Relaxed structures: amorphous La91Hf9 oxynitride with 5% N

A learned potential made each cell by melting and quenching, and DFT then relaxed it at 0 K.

A cell of the glass, with its volume free (Hf4La37N3O59), relaxed in r2SCAN+rVV10:
103
Lattice="12.058 0 0 0 12.058 0 0 0 12.058" pbc="T T T"
O 11.439 1.579 0.015
O 0.991 6.685 0.09
O 8.237 8.537 0.288
N 6.291 10.991 0.409
La 11.134 11.242 0.496
O 1.425 3.8 0.643
Hf 2.578 5.537 0.63
O 7.016 3.192 0.66
O 11.548 8.989 0.704
Hf 4.376 11.401 0.819
Hf 8.735 4.191 1.148
La 5.982 8.638 1.168
La 1.875 8.813 1.164
O 4.186 4.325 1.259
O 10.704 4.717 1.352
La 7.342 0.962 1.458
La 10.075 7.488 1.481
O 1.758 1.013 1.664
O 5.002 0.922 1.98
O 8.109 5.859 2.007
N 3.23 6.933 2.017
La 11.714 2.616 2.181
La 3.303 2.53 2.511
O 9.081 2.782 2.527
N 3.813 10.321 2.487
O 11.292 0.109 2.73
La 5.278 5.632 2.977
O 5.945 8.078 3.345
O 9.765 8.959 3.412
O 1.145 9.385 3.418
La 1.481 11.744 3.564
O 7.507 12.016 3.597
O 1.22 3.186 3.751
La 3.398 8.462 4.122
La 5.258 11.501 4.11
O 4.325 3.782 4.158
La 9.643 11.482 4.193
La 8.013 7.53 4.372
O 3.456 0.857 4.648
O 7.003 5.434 4.836
La 8.489 3.539 4.858
O 4.078 6.46 5.003
La 2.182 4.876 5.111
La 11.604 8.704 5.11
O 9.553 1.461 5.418
O 0.901 6.836 5.693
O 4.167 10.067 5.673
O 0.558 0.267 5.825
O 9.872 7.209 5.791
La 4.75 2.473 6.065
O 9.968 10.324 6.235
O 7.031 8.107 6.407
La 11.542 2.148 6.647
O 7.029 3.002 6.581
O 1.288 9.722 6.626
O 5.772 0.218 6.665
O 9.81 3.95 6.736
O 0.827 4.057 6.841
La 5.548 6.038 6.754
La 2.684 11.706 6.841
O 3.733 4.515 6.992
La 8.045 0.627 7.23
La 11.174 5.826 7.293
La 5.679 9.753 7.498
La 1.954 7.812 7.622
La 8.953 8.508 7.701
O 3.417 1.736 7.809
O 4.316 7.689 7.931
O 11.381 8.357 8.008
La 11.491 10.869 8.053
O 10.281 0.959 8.298
O 7.748 10.666 8.325
La 8.087 4.026 8.485
O 9.074 6.241 8.582
La 2.32 4.054 8.802
O 4.093 10.869 8.834
O 1.418 11.705 9.04
O 0.679 6.04 9.11
O 6.294 5.199 9.219
O 7.443 1.771 9.307
La 4.961 1.035 9.386
O 6.78 8.444 9.693
O 0.377 3.015 9.786
O 2.09 8.712 9.795
O 10.399 10.194 10.154
La 4.481 7.628 10.263
Hf 2.607 10.608 10.266
La 9.792 1.756 10.438
O 3.779 2.786 10.379
La 11.83 8.187 10.413
La 7.963 6.7 10.706
O 3.381 5.614 10.834
La 7.978 10.38 10.761
O 9.176 4.038 11.08
O 3.604 0.189 11.159
La 11.664 4.833 11.219
La 1.634 1.629 11.328
La 5.387 4.213 11.301
O 10.251 6.783 11.295
O 3.851 9.521 11.734
O 1.257 10.891 11.761
O 8.983 0.18 11.934
O 5.888 6.578 11.922

A cell of the glass, with its volume free (Hf3La37N3O57), relaxed in r2SCAN+rVV10:
100
Lattice="12.1039 0 0 0 12.1039 0 0 0 12.1039" pbc="T T T"
O 2.639 0.502 0.273
O 6.601 6.224 0.322
O 6.026 0.485 0.432
La 0.861 4.612 0.45
La 3.325 10.352 0.425
O 10.152 0.987 0.469
O 4.727 3.234 0.497
O 7.901 3.043 0.611
La 0.508 8.356 0.589
O 8.552 10.625 0.614
O 11.995 10.743 0.69
N 5.496 9.362 0.87
La 8.009 8.043 1.229
La 0.396 1.038 1.382
O 10.39 8.207 1.37
La 8.004 0.741 1.728
La 6.14 4.508 1.769
O 2.267 9.06 1.931
N 1.026 6.298 2.021
La 4.12 1.494 2.065
La 9.53 4.1 2.055
O 2.034 2.702 2.208
La 10.379 10.432 2.467
La 3.222 7.094 2.77
O 11.393 3.064 2.928
O 8.758 6.169 2.874
O 3.451 11.433 2.863
La 5.421 10.134 3.099
O 8.039 9.113 3.333
O 12.009 0.028 3.447
O 8.537 2.548 3.449
La 11.136 7.017 3.433
O 6.376 0.123 3.507
O 5.704 6.098 3.522
O 5.297 3.042 3.591
O 9.126 11.937 3.726
O 11.719 9.181 3.993
La 1.623 10.378 4.134
La 1.219 3.75 4.17
O 2.905 5.388 4.302
La 10.468 1.492 4.623
O 2.748 8.325 4.639
La 7.594 7.197 4.814
La 6.922 1.95 5.005
O 5.901 9.058 5.137
La 4.875 4.747 5.225
O 0.026 5.578 5.152
La 7.836 10.658 5.249
O 9.922 7.574 5.431
O 0.108 2.386 6.131
La 2.084 6.699 6.176
O 6.658 0.161 6.544
O 8.109 5.364 6.481
O 0.907 10.651 6.465
O 9.985 11.533 6.505
O 8.723 2.4 6.632
La 10.945 9.435 6.745
O 2.688 4.201 6.827
La 10.418 5.839 6.791
O 4.579 6.381 6.843
O 6.041 3.308 7.025
O 7.94 9.011 6.966
La 5.063 8.65 7.272
La 12.03 0.439 7.615
La 4.762 0.681 7.918
Hf 7.935 3.837 7.864
O 2.634 8.193 7.936
La 0.865 3.788 8.018
O 0.526 6.018 8.055
O 4.181 10.645 8.061
La 8.371 0.387 8.273
O 10.098 7.709 8.411
La 4.441 4.557 8.573
O 2.02 0.758 8.741
O 9.875 4.485 8.763
La 2.012 10.254 8.766
Hf 8.327 8.666 8.898
O 11.77 10.415 8.932
O 10.538 0.869 9.391
O 8.07 2.452 9.438
O 6.802 4.998 9.369
O 6.336 8.334 9.351
O 4.475 2.43 9.467
O 6.26 0.259 9.584
N 8.608 10.454 9.654
La 2.203 6.862 9.802
O 2.229 4.326 9.859
O 4.45 6.298 10.2
La 10.357 6.23 10.314
Hf 6.387 6.594 10.492
La 2.515 2.013 10.673
O 8.386 7.446 10.704
La 10.05 2.617 10.889
O 2.146 9.035 10.888
La 10.524 11.086 10.906
La 6.263 2.268 10.991
O 0.376 6.555 11.173
La 6.665 10.621 11.227
O 0.342 2.48 11.458
O 10.61 4.632 12.098

A cell of the glass, with its volume free (Hf4La35N3O56), relaxed in r2SCAN+rVV10:
98
Lattice="11.9102 0 0 0 11.9102 0 0 0 11.9102" pbc="T T T"
O 3.216 0.627 0.314
La 9.572 7.032 0.479
O 10.746 2.45 0.642
La 0.248 9.34 0.743
La 4.066 2.833 0.773
Hf 3.341 10.557 0.849
La 0.901 1.014 0.927
O 10.978 11.47 0.879
La 2.326 6.208 0.999
O 4.41 5.137 1.074
La 7.031 9.748 1.132
O 2.865 8.568 1.403
O 1.394 3.869 1.72
O 11.862 7.022 1.72
La 7.329 3.529 1.778
O 5.985 7.63 1.965
La 10.899 4.205 2.109
O 8.923 5.498 2.126
O 1.647 10.957 2.088
O 8.868 8.634 2.224
O 4.775 10.614 2.278
La 9.949 0.68 2.784
O 5.431 2.437 2.826
O 7.808 11.591 2.911
O 9.175 2.822 3.078
O 0.383 1.464 3.255
La 4.233 8.517 3.353
La 7.516 6.869 3.589
La 5.657 0.25 3.728
O 6.866 4.671 3.845
La 11.887 7.156 4.042
O 2.435 7.076 4.111
La 1.612 3.12 4.174
O 6.408 9.301 4.344
La 8.773 9.763 4.299
La 1.164 11.232 4.393
O 11.588 4.807 4.48
O 10.616 11.162 4.495
O 3.411 1.751 4.864
La 5.099 3.684 4.949
O 9.637 7.52 4.888
La 8.757 3.73 5.246
O 0.479 9.117 5.176
O 3.334 10.207 5.221
O 7.05 6.889 6.021
O 5.872 11.886 6.034
O 6.82 2.836 6.061
O 0.705 3.064 6.223
O 9.573 1.858 6.341
La 2.36 8.168 6.336
Hf 11.704 4.837 6.651
O 8.491 9.379 6.662
La 6.067 9.613 6.671
La 3.562 0.275 6.763
Hf 8.905 7.191 6.828
O 0.872 11.708 6.768
O 4.201 4.669 6.874
N 9.724 5.255 6.888
O 0.787 6.469 6.969
La 11.027 10.016 6.976
O 4.371 8.135 7.443
La 7.588 1.091 7.469
La 11.45 1.652 7.648
La 5.697 6.228 7.925
O 10.293 8.123 8.098
O 2.364 1.538 8.345
O 1.253 9.106 8.371
O 11.642 4.061 8.588
O 6.921 10.814 8.588
O 7.979 6.785 8.667
La 3.648 3.379 8.755
O 3.783 10.96 8.818
O 10.355 11.448 8.772
O 5.635 1.875 8.86
La 9.298 4.776 9.297
La 1.47 11.488 9.334
N 8.587 2.422 9.424
La 0.114 7.255 9.398
La 8.569 9.303 9.595
O 5.522 4.572 9.693
La 3.478 8.744 9.809
O 5.142 7.32 9.926
Hf 6.78 3.088 10.254
La 5.658 11.82 10.3
O 0.147 1.309 10.355
La 0.411 3.613 10.808
O 1.913 7.106 10.84
La 9.713 0.701 10.855
O 2.637 3.676 10.869
O 10.849 5.485 10.986
O 10.749 8.603 10.958
O 7.934 11.034 11.221
O 1.85 10.254 11.268
O 7.719 4.626 11.393
O 7.746 8.098 11.456
O 4.824 9.981 11.489
La 6.014 6.337 11.66
N 6.167 2.08 11.835

A cell of the glass, with its volume free (Hf3La37N3O57), relaxed in r2SCAN+rVV10:
100
Lattice="11.8875 0 0 0 11.8875 0 0 0 11.8875" pbc="T T T"
O 9.655 11.371 0.033
O 3.644 9.371 0.165
O 8.125 5.212 0.323
O 6.819 0.101 0.508
La 11.407 1.107 0.587
La 1.195 6.352 0.582
O 3.128 4.8 0.728
O 0.588 8.643 0.81
O 5.548 6.285 0.983
La 10.024 4.215 1.061
O 0.912 3.01 1.182
O 9.381 8.067 1.257
La 8.185 10.197 1.621
O 5.406 3.217 1.854
La 3.188 2.501 2.047
O 6.312 8.819 1.957
O 0.598 11.547 1.961
La 2.216 10.004 2.185
O 11.61 5.798 2.297
N 4.227 11.648 2.25
La 7.574 6.484 2.376
La 3.888 6.122 2.629
La 6.257 1.25 2.661
La 11.041 8.028 2.93
O 10.638 2.106 2.953
O 8.942 4.706 3.07
O 2.229 7.808 3.221
O 10.054 10.231 3.238
La 0.475 3.86 3.403
O 2.82 4.387 3.667
La 5.208 9.882 3.81
O 7.137 11.075 3.757
O 5.767 5.953 4.016
La 11.613 0.112 4.12
O 4.22 1.944 4.194
O 8.385 7.696 4.353
O 1.962 10.993 4.462
O 1.357 1.882 4.558
O 6.95 2.341 4.602
La 9.096 3.177 4.693
Hf 2.976 0.715 5.134
La 5.144 3.89 5.198
O 11.273 8.261 5.24
La 8.92 9.76 5.202
O 11.275 4.317 5.465
O 9.147 0.58 5.606
O 4.313 8.299 5.646
La 2.005 7.533 5.695
O 4.636 11.482 5.658
La 6.513 7.161 5.863
O 8.113 4.865 6.072
La 6.713 0.586 6.226
La 10.002 6.246 6.293
O 6.728 9.688 6.355
O 2.777 5.455 6.576
O 11.444 11.221 6.644
La 1.338 3.6 6.664
O 2.722 1.441 7.037
O 5.623 5.447 7.047
O 5.737 2.516 7.123
O 9.015 8.292 7.271
Hf 10.019 0.631 7.363
O 0.18 6.766 7.379
La 4.287 9.957 7.437
O 11.545 1.91 7.608
O 2.058 9.113 7.554
La 11.406 9.11 7.685
La 7.254 4.137 8.206
O 8.805 2.034 8.256
La 1.218 0.271 8.632
O 9.48 5.219 8.621
La 3.982 6.013 8.591
La 7.579 9.606 8.616
O 9.376 11.101 8.643
O 6.272 11.67 8.587
O 0.839 4.259 8.787
La 4.627 1.677 8.976
O 4.741 8.421 9.203
La 10.638 3.259 9.418
Hf 0.224 6.172 9.352
O 3.316 11.359 9.412
O 3.982 3.932 9.57
O 10.816 7.807 9.682
O 0.383 10.305 9.775
O 6.459 5.894 9.906
O 6.52 2.543 10.128
La 2.373 9.07 10.112
N 1.973 6.707 10.158
O 0.544 1.673 10.365
La 8.096 0.83 10.482
La 8.811 6.542 10.478
O 7.767 8.816 10.8
La 2.01 3.529 10.872
N 11.312 5.256 11.095
La 10.742 9.433 11.349
O 9.636 2.386 11.378
La 5.643 8.054 11.502
O 3.648 1.85 11.571
La 5.644 4.233 11.624
La 4.565 11.608 11.849

A cell of the glass, with its volume free (Hf4La35N3O56), relaxed in r2SCAN+rVV10:
98
Lattice="11.8133 0 0 0 11.8133 0 0 0 11.8133" pbc="T T T"
La 7.209 11.651 0.121
La 4.543 4.066 0.456
La 6.393 8.152 0.642
La 0.659 5.318 0.848
O 4.219 9.246 0.791
La 8.712 2.797 0.991
O 1.982 7.173 1.336
O 8.227 9.661 1.307
O 10.658 7.68 1.421
O 4.949 6.14 1.616
La 3.449 11.367 1.56
O 0.452 1.884 1.68
O 3.703 2.088 1.7
O 10.214 4.474 1.744
O 11.793 10.515 1.692
O 6.522 3.146 1.909
O 7.823 6.51 1.871
O 5.722 0.053 1.994
O 8.823 0.718 1.969
La 0.607 8.581 2.736
La 3.864 7.896 2.944
La 10.959 0.375 3.12
Hf 5.275 1.919 3.106
O 2.614 9.965 3.179
La 9.051 7.872 3.27
O 6.197 8.683 3.3
La 1.974 2.46 3.426
O 0.862 4.612 3.365
La 7.491 10.969 3.352
La 6.44 5.248 3.462
Hf 10.649 4.483 3.705
O 3.762 0.807 4.136
N 4.683 3.596 4.182
O 10.879 9.261 4.443
N 10.411 6.32 4.524
O 2.019 7.352 4.472
O 0.951 0.644 4.594
O 6.517 1.04 4.563
O 10.753 2.66 4.564
O 8.591 4.322 4.638
O 4.856 6.688 4.83
O 9.262 0.113 4.899
O 7.625 6.825 5.02
La 2.987 5.256 5.254
La 2.576 10.947 5.337
Hf 6.174 8.215 5.368
O 7.583 9.721 5.431
La 8.419 2.248 5.628
O 4.598 9.543 5.732
O 2.149 3.092 5.883
La 0.211 7.298 5.906
Hf 9.03 5.918 6.236
La 4.418 2.427 6.324
La 9.93 10.176 6.338
La 0.181 2.064 6.561
La 6.198 11.393 6.565
O 1.36 9.198 7.025
O 9.453 7.774 7.097
O 6.545 1.861 7.301
O 10.795 5.444 7.273
O 1.859 6.222 7.252
O 3.924 0.179 7.358
O 4.208 4.524 7.359
O 11.665 11.806 7.358
O 6.04 7.896 7.464
La 3.427 8.056 7.466
O 9.691 2.212 7.608
O 7.99 4.914 7.684
O 7.887 11.004 8.024
La 5.911 5.773 8.722
O 10.405 9.868 8.84
La 9.804 0.338 9.025
O 0.653 2.831 9.019
La 2.382 4.628 8.962
La 7.827 8.773 8.974
La 1.066 10.614 8.996
La 10.305 4.064 9.051
La 11.242 7.47 9.056
O 3.238 9.458 9.24
La 7.024 2.609 9.46
O 3.639 6.594 9.486
La 4.513 11.348 9.656
O 5.285 4.019 10.138
N 11.399 5.639 10.514
O 6.932 6.987 10.493
O 9.507 7.999 10.459
O 6.43 9.976 10.535
O 11.501 0.055 10.597
O 0.694 8.834 10.553
O 5.757 1.142 10.682
O 8.607 1.316 10.818
O 8.567 4.062 10.788
O 2.696 0.035 10.997
La 2.832 8.039 11.125
La 1.148 1.746 11.294
O 2.299 4.08 11.453
La 9.139 6.175 11.763
La 10.566 9.75 11.765

A cell of the glass, with its volume free (Hf4La37N3O59), relaxed in r2SCAN+rVV10:
103
Lattice="12.0639 0 0 0 12.0639 0 0 0 12.0639" pbc="T T T"
O 3.002 4.251 0.117
O 9.433 4.668 0.09
La 1.711 9.565 0.127
N 7.934 11.049 0.08
O 11.891 11.209 0.167
O 3.087 7.394 0.455
La 4.983 5.576 0.585
La 8.421 7.076 0.6
O 11.897 7.95 0.62
Hf 7.761 3.75 0.78
La 1.414 5.908 0.979
La 6.778 0.725 1.142
O 5.754 3.091 1.233
La 9.813 10.482 1.344
La 3.11 2.282 1.595
O 4.547 0.46 1.727
La 11.055 3.489 1.804
O 7.263 5.465 1.868
O 5.354 9.899 2.127
O 2.525 10.013 2.152
N 8.835 8.489 2.341
N 8.52 2.707 2.422
O 1.265 3.962 2.424
O 10.639 5.703 2.507
O 4.246 5.703 2.745
La 3.857 8.033 2.919
La 11.414 7.87 3.001
O 8.466 11.818 2.961
Hf 3.906 11.2 3.055
O 1.646 7.085 3.356
O 11.055 10.205 3.404
O 2.489 0.507 3.548
O 11.18 1.881 3.566
La 7.1 9.787 3.612
O 3.858 2.906 3.729
La 6.094 3.23 3.812
Hf 9.22 1.345 3.895
La 8.778 5.852 3.863
La 2.605 4.888 4.185
La 0.414 11.823 4.257
O 5.717 8.254 4.553
O 5.182 11.577 4.644
O 3.16 9.543 4.723
O 10.169 7.558 5.017
O 6.933 4.92 5.102
O 7.801 1.906 5.178
O 10.166 0.235 5.481
O 9.785 4.405 5.484
La 9.961 9.931 5.568
La 3.323 1.391 5.675
La 12.026 3.39 5.725
La 1.628 7.801 5.777
O 0.491 5.722 5.927
O 3.607 6.333 5.914
O 0.208 9.92 6.025
O 0.885 1.063 6.118
O 2.339 3.464 6.113
O 7.539 10.21 6.112
O 5.354 2.482 6.195
La 5.994 6.755 6.2
La 4.538 9.773 6.485
La 6.628 0.39 6.602
La 7.976 3.652 6.926
La 10.42 6.19 7.009
O 8.133 7.01 7.182
O 4.355 11.878 7.426
La 3.948 4.353 7.513
La 11.189 0.734 7.678
O 2.628 8.885 7.653
O 11.22 3.061 7.876
O 9.993 10.777 8.13
O 6.199 4.623 8.175
O 11.015 8.051 8.229
O 5.475 7.771 8.312
La 8.405 9.091 8.347
O 7.635 1.731 8.381
La 0.487 9.819 8.36
O 9.144 4.95 8.827
O 3.768 2.569 9.171
O 3.027 5.471 9.324
O 0.959 11.982 9.328
O 6.929 10.422 9.366
La 7.194 6.274 9.527
La 3.436 7.743 9.59
La 3.575 0.152 9.728
O 10.571 1.041 10.005
La 6.044 2.727 9.987
La 8.347 0.083 10.094
O 1.139 8.44 10.116
La 10.168 3.439 10.231
La 1.915 3.643 10.319
O 8.964 7.803 10.419
La 11.268 7.187 10.48
O 3.646 10.019 10.716
O 5.639 0.588 10.851
O 0.203 5.188 10.99
Hf 0.221 0.681 11.095
O 6.653 4.66 11.155
O 2.172 1.245 11.44
O 8.024 2.202 11.443
La 5.932 9.835 11.488
O 6.208 7.48 11.619
O 11.848 2.52 11.84
